Relaxed point defects in ErLuNi (Pnma)

Each is one defect in a periodic cell, named by the atoms that it adds and removes. Nearby atoms may have rearranged, and its site needn't be the most stable one. Unless it was free, the lattice is the bulk crystal's, which may come from another functional.

One interstitial H atom (Er8HLu8Ni8), relaxed in r2SCAN with the lattice free:
25
Lattice="0 -9.4007 0 6.7419 14.101 -0.0148 -0.0178 -4.7003 8.2573" pbc="T T T"
Lu 2.407 -1.145 0.713
Lu 2.41 3.555 0.685
Ni 5.075 3.555 0.75
Ni 5.071 8.255 0.771
Er 0.103 -8.192 1.42
Er 0.103 -3.5 1.42
Er 3.474 -3.517 2.739
Er 3.474 1.227 2.739
Ni 1.703 -1.145 3.349
Ni 1.702 -5.846 3.415
Lu 5.785 3.555 3.44
Lu 5.768 8.255 3.455
Lu 0.921 -8.17 4.844
Lu 0.921 -3.522 4.844
H 0.944 -1.145 4.87
Ni 4.976 1.196 4.875
Ni 4.976 5.914 4.875
Er 3.221 -1.145 5.524
Er 3.243 3.555 5.515
Er 6.574 3.555 6.913
Er 6.589 8.255 6.889
Ni 1.594 -8.205 7.547
Ni 1.594 -3.486 7.547
Lu 4.273 -3.499 7.58
Lu 4.273 1.209 7.58
